Relaxed surfaces of BaPtAuSn2 (P4/nmm)

Miller indices refer to the conventional cell with roughly a = 4.9 Å, c = 10.9 Å. A slab's termination, or an adsorbate's site, needn't be the most stable one. Unless it was free, the lattice is the bulk crystal's, which may come from another functional.

A (112) slab (6 Au, 6 Ba, 6 Pt and 12 Sn atoms), relaxed in r2SCAN:
30
Lattice="6.8208 0 0 0 12.7783 0 0 0 23.1047" pbc="T T F"
Sn 0 11.272 7.875
Pt 0 4.811 8.545
Ba 3.41 12.419 8.509
Ba 3.41 6.066 8.589
Sn 1.673 2.752 8.704
Sn 5.147 2.752 8.704
Au 1.899 9.451 8.722
Au 4.922 9.451 8.722
Sn 0 7.35 9.176
Pt 0 0.702 9.447
Pt 3.41 2.942 10.852
Sn 3.41 9.328 11.038
Ba 0 10.447 11.473
Sn 1.713 0.928 11.552
Sn 5.108 0.928 11.552
Ba 0 4.187 11.631
Au 1.508 7.317 11.552
Au 5.312 7.317 11.552
Sn 3.41 5.307 12.067
Pt 3.41 11.692 12.253
Pt 0 1.154 13.658
Sn 0 7.284 13.929
Au 1.899 5.183 14.383
Au 4.922 5.183 14.383
Sn 1.673 11.882 14.401
Sn 5.147 11.882 14.401
Ba 3.41 8.569 14.515
Ba 3.41 2.215 14.596
Pt 0 9.823 14.56
Sn 0 3.362 15.23

A (112) slab with H added as an adsorbate (6 Au, 6 Ba, 1 H, 6 Pt and 12 Sn atoms), relaxed in r2SCAN with the first 18 atoms held:
31
Lattice="6.8208 0 0 0 12.7783 0 0 0 23.1047" pbc="T T F"
Sn 0 11.272 6.625
Pt 0 4.811 7.295
Ba 3.41 6.066 7.339
Ba 3.41 12.419 7.259
Sn 1.673 2.752 7.454
Sn 5.147 2.752 7.454
Au 1.899 9.451 7.472
Au 4.922 9.451 7.472
Sn 0 7.35 7.926
Pt 0 0.702 8.197
Pt 3.41 2.942 9.602
Sn 3.41 9.328 9.788
Ba 0 10.447 10.223
Sn 1.713 0.928 10.302
Sn 5.108 0.928 10.302
Au 1.508 7.317 10.302
Au 5.312 7.317 10.302
Ba 0 4.187 10.381
Sn 3.421 5.324 10.802
Pt 3.404 11.69 11.034
Pt 0.006 1.161 12.401
Sn 6.79 7.263 12.666
Au 1.927 5.207 13.12
Au 4.893 5.167 13.146
Sn 5.222 11.815 13.149
Sn 1.666 11.901 13.143
Ba 3.451 8.607 13.292
Ba 3.46 2.184 13.354
Pt 0.131 9.756 13.549
Sn 0.032 3.395 13.964
H 1.048 8.906 14.581

A (112) slab with H added as an adsorbate (6 Au, 6 Ba, 1 H, 6 Pt and 12 Sn atoms), relaxed in r2SCAN with the first 18 atoms held:
31
Lattice="6.8208 0 0 0 12.7783 0 0 0 23.1047" pbc="T T F"
Sn 0 11.272 6.625
Pt 0 4.811 7.295
Ba 3.41 6.066 7.339
Ba 3.41 12.419 7.259
Sn 1.673 2.752 7.454
Sn 5.147 2.752 7.454
Au 1.899 9.451 7.472
Au 4.922 9.451 7.472
Sn 0 7.35 7.926
Pt 0 0.702 8.197
Pt 3.41 2.942 9.602
Sn 3.41 9.328 9.788
Ba 0 10.447 10.223
Sn 1.713 0.928 10.302
Sn 5.108 0.928 10.302
Au 1.508 7.317 10.302
Au 5.312 7.317 10.302
Ba 0 4.187 10.381
Sn 3.41 5.32 10.796
Pt 3.41 11.688 11.072
Pt 0 1.199 12.399
Sn 0 7.291 12.665
Au 1.923 5.214 13.127
Au 4.898 5.214 13.127
Sn 1.592 11.86 13.151
Sn 5.229 11.86 13.151
Ba 3.41 2.196 13.322
Ba 3.41 8.655 13.344
Pt 0 9.739 13.613
Sn 0 3.416 13.962
H 0 8.721 14.86

A (112) slab with H added as an adsorbate (6 Au, 6 Ba, 1 H, 6 Pt and 12 Sn atoms), relaxed in r2SCAN with the first 18 atoms held:
31
Lattice="6.8208 0 0 0 12.7783 0 0 0 23.1047" pbc="T T F"
Sn 0 11.272 6.625
Pt 0 4.811 7.295
Ba 3.41 6.066 7.339
Ba 3.41 12.419 7.259
Sn 1.673 2.752 7.454
Sn 5.147 2.752 7.454
Au 1.899 9.451 7.472
Au 4.922 9.451 7.472
Sn 0 7.35 7.926
Pt 0 0.702 8.197
Pt 3.41 2.942 9.602
Sn 3.41 9.328 9.788
Ba 0 10.447 10.223
Sn 1.713 0.928 10.302
Sn 5.108 0.928 10.302
Au 1.508 7.317 10.302
Au 5.312 7.317 10.302
Ba 0 4.187 10.381
Sn 3.41 5.357 10.779
Pt 3.41 11.687 10.983
Pt 0 1.129 12.374
Sn 0 7.323 12.683
H 0 2.751 12.916
Sn 1.689 11.924 13.138
Sn 5.131 11.924 13.138
Au 2 5.413 13.172
Au 4.82 5.413 13.172
Ba 3.41 2.366 13.299
Ba 3.41 8.681 13.309
Pt 0 9.858 13.327
Sn 0 4.14 14.492

A (112) slab with S added as an adsorbate (6 Au, 6 Ba, 6 Pt, 1 S and 12 Sn atoms), relaxed in r2SCAN with the first 18 atoms held:
31
Lattice="6.8208 0 0 0 12.7783 0 0 0 23.1047" pbc="T T F"
Sn 0 11.272 6.625
Pt 0 4.811 7.295
Ba 3.41 6.066 7.339
Ba 3.41 12.419 7.259
Sn 1.673 2.752 7.454
Sn 5.147 2.752 7.454
Au 1.899 9.451 7.472
Au 4.922 9.451 7.472
Sn 0 7.35 7.926
Pt 0 0.702 8.197
Pt 3.41 2.942 9.602
Sn 3.41 9.328 9.788
Ba 0 10.447 10.223
Sn 1.713 0.928 10.302
Sn 5.108 0.928 10.302
Au 1.508 7.317 10.302
Au 5.312 7.317 10.302
Ba 0 4.187 10.381
Sn 3.41 5.319 10.837
Pt 3.41 11.694 11.025
Pt 0 1.043 12.428
Sn 0 7.108 12.67
Sn 1.644 11.723 13.071
Sn 5.177 11.723 13.071
Au 1.937 5.07 13.169
Au 4.884 5.07 13.169
Pt 0 9.65 13.264
Ba 3.41 8.541 13.415
Ba 3.41 2.059 13.464
Sn 0 3.276 13.97
S 3.41 11.92 14.894

A (112) slab with S added as an adsorbate (6 Au, 6 Ba, 6 Pt, 1 S and 12 Sn atoms), relaxed in r2SCAN with the first 18 atoms held:
31
Lattice="6.8208 0 0 0 12.7783 0 0 0 23.1047" pbc="T T F"
Sn 0 11.272 6.625
Pt 0 4.811 7.295
Ba 3.41 6.066 7.339
Ba 3.41 12.419 7.259
Sn 1.673 2.752 7.454
Sn 5.147 2.752 7.454
Au 1.899 9.451 7.472
Au 4.922 9.451 7.472
Sn 0 7.35 7.926
Pt 0 0.702 8.197
Pt 3.41 2.942 9.602
Sn 3.41 9.328 9.788
Ba 0 10.447 10.223
Sn 1.713 0.928 10.302
Sn 5.108 0.928 10.302
Au 1.508 7.317 10.302
Au 5.312 7.317 10.302
Ba 0 4.187 10.381
Sn 3.404 5.351 10.773
Pt 3.409 11.689 10.948
Pt 6.806 1.122 12.356
Sn 6.798 7.578 12.658
Sn 1.765 12.012 13.118
Sn 5.082 12.003 13.119
Au 1.983 5.77 13.171
Au 4.745 5.768 13.205
Ba 3.498 2.572 13.292
Ba 3.39 8.789 13.394
Pt 0.02 10.059 13.402
S 0.446 3.168 13.489
Sn 6.762 5.263 14.949
